Relaxed crystal structures

AgIn2Te4 (I-4), relaxed in r2SCAN+rVV10:
{"group": "I-4", "cell": {"a": 6.14, "c": 12.418}, "sites": [["Ag", "2a", 0, 0, 0], ["In", "2b", 0, 0, 0.5], ["In", "2c", 0, 0.5, 0.25], ["Te", "8g", 0.2773, 0.215, 0.1374]]}

InIr2Te4 (C2/m), relaxed in r2SCAN+rVV10:
{"group": "I2/m", "cell": {"a": 6.915, "b": 3.996, "c": 14.251, "beta": 90.89}, "sites": [["In", "2a", 0, 0, 0], ["Ir", "4i", 0.9931, 0, 0.2578], ["Te", "4i", 0.3441, 0, 0.3415], ["Te", "4i", 0.3268, 0, 0.8467]]}

IrTe2 (P-3m1), relaxed in r2SCAN+rVV10:
{"group": "P-3m1", "cell": {"a": 3.942, "c": 5.427}, "sites": [["Ir", "1a", 0, 0, 0], ["Te", "2d", "1/3", "2/3", 0.2519]]}

Pd2InTe4 (C2/m), relaxed in r2SCAN+rVV10:
{"group": "I2/m", "cell": {"a": 6.87, "b": 4.054, "c": 13.818, "beta": 93.15}, "sites": [["In", "2a", 0, 0, 0], ["Pd", "4i", 0.9849, 0, 0.2585], ["Te", "4i", 0.3489, 0, 0.3481], ["Te", "4i", 0.3404, 0, 0.8619]]}

In2SnTe4 (I422), relaxed in r2SCAN+rVV10:
{"group": "I422", "cell": {"a": 8.123, "c": 7.09}, "sites": [["Sn", "2a", 0, 0, 0], ["In", "4c", 0, 0.5, 0], ["Te", "8j", 0.1904, 0.6904, 0.25]]}

In2CrTe4 (C2), relaxed in r2SCAN+rVV10:
{"group": "C2", "cell": {"a": 8.558, "b": 12.812, "c": 5.702, "beta": 131.02}, "sites": [["In", "2a", 0, 0, 0], ["In", "2b", 0, 0.2582, 0.5], ["Cr", "2a", 0, 0.4981, 0], ["Te", "4c", 0.2262, 0.6317, 0.4868], ["Te", "4c", 0.227, 0.8638, 0.9264]]}
